Crystal record: Ti4CdAu (P4/mmm)

This crystal was modelled from Ti2Au (I4/mmm; itself a constructed crystal) by making a 1 + 1 superlattice of Au and Cd (100) planes.

Structure relaxed by r2SCAN in our DFT code. Relaxed separately: the hybrid HSE06 (our DFT code), PBEsol (our DFT code) and the machine-learned potential PET-OMAD-S.

Computing times, on virtual CPUs of a shared AMD EPYC server
Method | k-points | One run
r2SCAN (our DFT code) | 13×13×4 | 43 s on 1 CPU
r2SCAN (VASP) | 13×13×4 | not given
PBEsol (our DFT code) | 13×13×4 | 32 s on 1 CPU
r2SCAN+rVV10 (VASP) | 13×13×4 | not given
mBEEF (VASP) | 13×13×4 | not given
HSE06 (our DFT code) | 12×12×4 | 32 s on 8 CPUs
PET-OMAD-S | n/a | under 1 s on 1 CPU
One run is the wall time to compute the 6-atom cell from scratch, at fixed geometry with those k-points, plus any analysis of its bands, orbitals and charges, which differs between methods.

HSE06 tends to make a metal's bands too wide and its moments too large, so a GGA is often nearer to measurement. The density of states is a broadened average over interpolated bands, and can be 20% or more from the value at the Fermi level itself.

The crystal is tetragonal (P4/mmm). Its primitive cell in POSCAR format:
Ti4CdAu
1.0
0 2.9029 0
0 0 2.9029
12.5432 0 0
Ti Cd Au
4 1 1
Direct
0 0 0.3403
0.5 0.5 0.8135
0 0 0.6597
0.5 0.5 0.1865
0 0 0
0.5 0.5 0.5

Property | r2SCAN | HSE06 | PBEsol | PET-OMAD-S
Formation energy (eV/atom) | −0.225 | −0.209 | −0.226 | −0.232
Volume per atom (Å³) | 17.62 | 17.65 | 17.12 | 16.99
Bulk modulus (GPa) | n/a | n/a | 118 | 107
Density of states within 0.4 eV of E_F (states/eV per atom) | 0.76 | 0.48 | 0.83 | n/a
Shear modulus (GPa) | n/a | n/a | 46 | 35
Debye temperature from elasticity (K) | n/a | n/a | 310 | 270

It has no band gap in r2SCAN, and the states at the Fermi level are mainly Ti d. It has none in HSE06 either.

At 0 K, PBEsol finds no imaginary vibration at the zone centre.